Relaxed structures from a DFT study of the aqueous cleavage of the Si-Si bond of SiH2(OH)-SiH(SiH3)2 (a cluster model of silicon) by HF; 3 further explicit waters

They can include metastable forms and fragments. Learned potentials proposed many of the starting structures.

The reactants' complex (1 F, 17 H, 4 O and 4 Si atoms, singlet), relaxed in B3LYP-D4 in a continuum of water:
26
pbc="F F F"
O 1.917 -0.16 0.264
Si 1.754 -1.702 -0.338
Si -0.516 -2.2 -0.709
Si -1.592 -0.242 -1.428
Si -1.536 -2.981 1.254
F -0.639 3.03 1.597
O 0.437 0.632 2.32
O -0.132 3.521 -0.696
O 1.844 1.94 -1.479
H 1.356 0.117 1.047
H 2.508 -1.713 -1.616
H 2.378 -2.692 0.583
H -0.627 -3.251 -1.761
H -1.628 0.74 -0.315
H -2.99 -0.527 -1.847
H -0.874 0.372 -2.576
H -1.409 -1.954 2.325
H -0.886 -4.231 1.729
H -2.983 -3.252 1.042
H 0.007 1.482 2.078
H -0.295 0.018 2.49
H 2.703 2.388 -1.447
H 0.614 2.925 -1.01
H -0.891 3.319 -1.266
H -0.434 3.234 0.603
H 1.917 1.187 -0.841

The products' complex (1 F, 17 H, 4 O and 4 Si atoms, singlet), relaxed in B3LYP-D4 in a continuum of water:
26
pbc="F F F"
O 0.26 0.64 -1.041
Si 1.511 0.961 -2.027
Si 0.23 -1.461 1.621
Si 1.112 -2.54 -0.273
Si 1.786 0.06 2.499
F 1.276 2.408 -2.739
O -1.102 2.386 0.648
O -2 -0.393 -1.817
O -3.414 1.038 0.013
H -2.611 0.061 -1.18
H 1.615 -0.012 -3.132
H 2.734 1.103 -1.221
H -0.061 -2.487 2.663
H 2.232 -1.757 -0.858
H 1.648 -3.876 0.103
H 0.078 -2.731 -1.324
H 3.04 -0.659 2.852
H 2.115 1.116 1.509
H 1.264 0.715 3.729
H -2.644 1.59 0.299
H -0.501 1.794 0.142
H -0.591 0.212 -1.383
H -2.037 -1.335 -1.587
H -0.846 2.281 1.576
H -4.046 1.663 -0.373
H -1.048 -0.778 1.301

An intermediate (1 F, 17 H, 4 O and 4 Si atoms, singlet), relaxed in B3LYP-D4 in a continuum of water:
26
pbc="F F F"
O -1.415 1.333 -1.384
Si 0.178 1.082 -2.024
Si 1.967 0.54 -0.578
Si 2.918 -1.574 -0.927
Si 1.178 0.561 1.634
F -0.279 -0.678 -2.049
O -2.637 0.905 2.585
O -1.223 -2.237 -0.137
O -2.683 -0.161 0.214
H -1.588 2.267 -1.195
H 0.366 0.991 -3.504
H 0.462 2.599 -1.946
H 3.053 1.567 -0.645
H 3.323 -1.764 -2.348
H 4.128 -1.805 -0.088
H 1.937 -2.642 -0.594
H 0.316 -0.624 1.89
H 2.286 0.533 2.63
H 0.36 1.775 1.914
H -0.746 -1.766 -0.863
H -1.904 1.538 2.663
H -2.469 0.248 3.28
H -0.564 -2.359 0.565
H -2.176 0.472 -0.439
H -2.636 0.238 1.148
H -2.151 -1.039 0.198

An intermediate (1 F, 17 H, 4 O and 4 Si atoms, singlet), relaxed in B3LYP-D4 in a continuum of water:
26
pbc="F F F"
O 1.399 0.162 -1.197
Si 2.18 -1.233 -1.535
Si -0.235 -0.018 1.707
Si -1.612 1.363 3.016
Si 1.847 0.747 2.493
F 1.139 -2.267 -2.257
O -1.962 0.006 -1.094
O -1.724 -2.369 -2.029
O -0.566 1.397 -2.725
H 0.798 0.162 -0.395
H 2.636 -1.926 -0.319
H 3.226 -0.945 -2.528
H -0.336 -1.321 2.47
H -1.349 1.38 4.49
H -1.501 2.788 2.578
H -3.062 1.018 2.882
H 2.046 0.761 3.976
H 2.1 2.15 2.044
H 2.988 -0.054 1.951
H -1.904 -0.948 -1.48
H -1.379 0.007 -0.249
H -1.476 0.622 -1.765
H -2.163 -2.491 -2.886
H -0.772 -2.473 -2.209
H 0.293 1.121 -2.335
H -0.614 2.358 -2.603

An intermediate (1 F, 17 H, 4 O and 4 Si atoms, singlet), relaxed in B3LYP-D4 in a continuum of water:
26
pbc="F F F"
O 0.537 2.034 0.461
Si -0.025 0.751 2.093
Si -0.442 -0.987 0.563
Si 1.429 -2.4 0.475
Si -2.265 -2.258 1.318
F -0.43 -0.162 3.481
O 0.616 1.093 -3.155
O 2.514 1.206 -1.178
O -1.344 2.282 -1.531
H -0.175 2.182 -0.208
H -1.043 1.808 2.281
H 1.37 1.037 2.494
H -0.725 -0.502 -0.815
H 1.186 -3.587 -0.388
H 2.62 -1.684 -0.06
H 1.763 -2.882 1.842
H -1.909 -2.982 2.567
H -2.677 -3.267 0.304
H -3.442 -1.394 1.606
H 1.322 1.727 -0.07
H -0.135 1.475 -2.648
H 0.333 0.194 -3.38
H 1.901 1.077 -1.945
H 2.828 0.318 -0.949
H -1.661 3.163 -1.787
H -2.146 1.757 -1.373
